Relaxed structures from a DFT study of atomic Cl adsorbed on fluorinated monoclinic HfO2(001), with 7.6 bridging F per nm²

They can include metastable forms and reference structures, such as a clean host or a free molecule. Learned potentials proposed many of the starting structures, and made any amorphous part.

A slab (ClF16Hf32O56, net moment 1 μB), relaxed in r2SCAN+rVV10 with the first 28 atoms held:
105
Lattice="10.179 0 0 0 10.3684 0 0 0 27" pbc="T T F"
F 4.031 1.17 5
F 9.121 1.17 5
F 4.032 6.354 5
F 9.121 6.354 5
O 4.256 3.743 5.235
O 9.346 3.743 5.235
O 4.256 8.927 5.235
O 9.346 8.927 5.235
F 1.398 0.967 5.609
F 6.487 0.967 5.609
F 1.398 6.151 5.609
F 6.488 6.151 5.609
Hf 3.034 4.912 6.149
Hf 8.123 4.912 6.149
Hf 3.034 10.096 6.149
Hf 8.123 10.096 6.149
Hf 0.001 2.387 6.374
Hf 5.09 2.387 6.374
Hf 0.001 7.572 6.374
Hf 5.09 7.572 6.374
O 1.676 3.53 6.748
O 6.765 3.53 6.748
O 1.676 8.714 6.748
O 6.765 8.714 6.748
O 3.606 1.24 7.465
O 8.695 1.24 7.466
O 3.606 6.424 7.466
O 8.695 6.424 7.465
O 4.038 3.888 7.768
O 9.126 3.889 7.77
O 4.035 9.072 7.773
O 9.129 9.074 7.771
O 0.855 1.596 8.265
O 5.942 1.595 8.261
O 0.851 6.783 8.263
O 5.944 6.78 8.261
Hf 2.462 2.775 8.666
Hf 7.549 2.772 8.662
Hf 2.456 7.962 8.669
Hf 7.551 7.957 8.665
Hf 4.707 0.225 9.114
Hf 9.806 0.223 9.118
Hf 4.708 5.41 9.11
Hf 9.793 5.412 9.112
O 1.264 4.215 9.449
O 6.356 4.214 9.45
O 6.36 9.401 9.446
O 1.275 9.403 9.465
O 3.136 1.323 10.07
O 8.234 1.326 10.055
O 3.136 6.51 10.053
O 8.228 6.509 10.055
O 3.614 3.844 10.336
O 8.701 3.847 10.344
O 8.711 9.03 10.345
O 3.618 9.034 10.356
O 5.489 0.95 10.944
O 0.399 6.142 10.946
O 0.398 0.952 10.964
O 5.48 6.134 10.95
Hf 7.13 4.939 11.289
Hf 2.06 4.958 11.271
Hf 2.063 10.136 11.317
Hf 7.142 10.122 11.285
Hf 4.29 2.385 11.74
Hf 9.364 2.395 11.726
Hf 4.297 7.592 11.74
Hf 9.391 7.585 11.738
O 0.804 3.581 12.123
O 5.899 3.564 12.128
O 0.841 8.739 12.132
O 5.929 8.73 12.115
O 7.795 1.276 12.636
O 2.714 6.477 12.636
O 7.805 6.462 12.636
O 2.692 1.3 12.686
O 8.236 3.923 12.928
O 3.149 3.95 12.903
O 8.259 9.115 12.923
O 3.19 9.131 12.955
O 5.056 1.641 13.621
O 10.142 1.673 13.653
O 5.073 6.827 13.656
O 10.152 6.843 13.663
Hf 1.627 2.825 13.962
Hf 6.742 2.763 14.028
Hf 6.766 7.947 14.011
Hf 1.677 7.951 14.02
Hf 8.806 0.261 14.261
Hf 3.722 5.444 14.255
Hf 8.794 5.449 14.258
Hf 3.747 0.269 14.358
F 5.386 9.36 14.732
F 0.284 4.241 14.764
F 5.366 4.209 14.766
F 0.287 9.409 14.751
O 2.285 1.359 15.191
O 7.577 1.421 15.178
O 2.477 6.573 15.177
O 7.573 6.604 15.185
F 2.745 3.923 15.357
F 7.821 3.986 15.392
F 2.719 9.133 15.407
F 7.83 9.168 15.387
Cl 4.215 1.271 16.64

A slab (ClF16Hf32O56, net moment 1 μB), relaxed in r2SCAN+rVV10 with the first 28 atoms held:
105
Lattice="10.179 0 0 0 10.3684 0 0 0 27" pbc="T T F"
F 4.031 1.17 5
F 9.121 1.17 5
F 4.032 6.354 5
F 9.121 6.354 5
O 4.256 3.743 5.235
O 9.346 3.743 5.235
O 4.256 8.927 5.235
O 9.346 8.927 5.235
F 1.398 0.967 5.609
F 6.487 0.967 5.609
F 1.398 6.151 5.609
F 6.488 6.151 5.609
Hf 3.034 4.912 6.149
Hf 8.123 4.912 6.149
Hf 3.034 10.096 6.149
Hf 8.123 10.096 6.149
Hf 0.001 2.387 6.374
Hf 5.09 2.387 6.374
Hf 0.001 7.572 6.374
Hf 5.09 7.572 6.374
O 1.676 3.53 6.748
O 6.765 3.53 6.748
O 1.676 8.714 6.748
O 6.765 8.714 6.748
O 3.606 1.24 7.465
O 8.695 1.24 7.466
O 3.606 6.424 7.466
O 8.695 6.424 7.465
O 4.039 3.89 7.767
O 9.126 3.888 7.767
O 4.03 9.07 7.787
O 9.132 9.073 7.768
O 0.854 1.602 8.265
O 5.942 1.593 8.261
O 0.851 6.788 8.265
O 5.945 6.778 8.259
Hf 2.464 2.777 8.663
Hf 7.549 2.771 8.662
Hf 2.447 7.967 8.683
Hf 7.551 7.958 8.657
Hf 4.708 0.226 9.113
Hf 9.817 0.221 9.118
Hf 4.7 5.418 9.114
Hf 9.795 5.407 9.107
O 1.268 4.22 9.445
O 6.348 4.214 9.449
O 6.359 9.396 9.446
O 1.294 9.417 9.472
O 3.146 1.32 10.046
O 8.239 1.324 10.052
O 3.135 6.524 10.072
O 8.231 6.514 10.05
O 3.608 3.848 10.333
O 8.696 3.852 10.335
O 8.713 9.027 10.331
O 3.625 9.05 10.418
O 5.496 0.948 10.944
O 0.403 6.141 10.94
O 0.396 0.939 10.966
O 5.474 6.146 10.954
Hf 2.053 4.947 11.282
Hf 7.122 4.933 11.284
Hf 7.137 10.115 11.278
Hf 2.087 10.174 11.357
Hf 4.287 2.386 11.723
Hf 9.374 2.397 11.718
Hf 9.378 7.577 11.701
Hf 4.297 7.595 11.771
O 0.813 3.575 12.108
O 5.902 3.576 12.138
O 0.852 8.726 12.109
O 5.939 8.71 12.117
O 7.781 1.269 12.628
O 2.691 1.372 12.604
O 7.83 6.443 12.624
O 2.7 6.473 12.684
O 8.243 3.909 12.917
O 3.181 3.966 12.907
O 8.277 9.1 12.903
O 3.158 9.159 13.106
O 5.046 1.677 13.624
O 10.112 1.682 13.628
O 10.171 6.824 13.639
O 5.103 6.763 13.653
Hf 1.622 7.986 13.949
Hf 1.659 2.722 13.973
Hf 6.758 2.746 14.019
Hf 6.819 7.904 14.002
Hf 8.801 0.262 14.241
Hf 3.768 5.398 14.242
Hf 8.832 5.401 14.246
Hf 3.882 0.346 14.588
F 5.44 9.223 14.712
F 0.333 9.449 14.704
F 0.309 4.224 14.757
F 5.376 4.203 14.781
O 2.277 1.3 15.141
O 7.576 1.397 15.17
O 2.488 6.616 15.235
O 7.619 6.559 15.18
F 2.743 3.965 15.36
F 7.838 3.956 15.381
F 7.909 9.124 15.368
F 4.723 0.802 16.237
Cl 2.773 8.763 16.179
